Relaxed surfaces of HfTi3C4 (Cmmm)

Miller indices refer to the conventional cell with roughly a = 6.2 Å, b = 8.8 Å, c = 3.1 Å. A slab's termination, or an adsorbate's site, needn't be the most stable one. Unless it was free, the lattice is the bulk crystal's, which may come from another functional.

A (010) slab (12 C, 3 Hf and 9 Ti atoms), relaxed in r2SCAN with the first 8 atoms held:
24
Lattice="3.1256 0 0 0 6.2391 0 0 0 26.0689" pbc="T T F"
Ti 0 0 11.912
C 1.563 1.506 11.912
Hf 0 3.12 11.912
C 1.563 4.733 11.912
C 0 0 14.08
Ti 1.563 1.56 14.118
Ti 1.563 4.679 14.118
C 0 3.12 14.157
Hf 0 0 7.526
C 1.563 1.622 7.501
C 1.563 4.617 7.501
Ti 0 3.12 7.631
C 0 0 9.716
Ti 1.563 1.547 9.73
C 0 3.12 9.674
Ti 1.563 4.692 9.73
Hf 0 0 16.305
C 1.563 1.616 16.336
Ti 0 3.12 16.3
C 1.563 4.624 16.336
Ti 1.563 1.578 18.436
Ti 1.563 4.661 18.436
C 0 3.12 18.53
C 0 0 18.576

A (201) slab (20 C, 5 Hf and 15 Ti atoms), relaxed in r2SCAN:
40
Lattice="6.2426 0 0 0.0052 6.2426 0 0 0 23.9084" pbc="T T F"
Hf 1.567 1.566 7.53
C 3.155 3.152 7.528
C 6.218 6.212 7.482
C 6.214 3.15 7.558
Ti 4.678 4.675 7.639
C 3.156 6.212 7.558
Ti 4.675 1.572 7.659
Ti 1.576 4.673 7.659
C 1.589 1.588 9.747
C 4.654 1.588 9.743
C 1.591 4.653 9.743
C 4.658 4.654 9.706
Hf 0.005 0.005 9.759
Ti 3.115 0.007 9.764
Ti 0.009 3.115 9.764
Ti 3.117 3.115 9.763
C 3.093 3.09 11.913
C 0.025 0.025 11.995
C 3.09 0.025 11.954
Ti 1.559 1.558 11.954
Ti 4.68 1.558 11.954
C 0.028 3.09 11.954
Ti 1.561 4.679 11.954
Hf 4.683 4.679 11.954
Ti 0.001 0.001 14.145
Ti 3.108 0 14.144
Ti 0.003 3.108 14.144
Hf 3.113 3.111 14.149
C 1.529 1.528 14.161
C 4.706 1.528 14.165
C 1.531 4.705 14.165
C 4.708 4.704 14.203
Ti 4.686 1.543 16.249
Ti 1.547 4.684 16.249
Ti 4.687 4.683 16.269
Hf 1.551 1.55 16.378
C 3.148 3.145 16.426
C 6.21 3.146 16.35
C 3.151 6.207 16.35
C 6.211 6.205 16.381
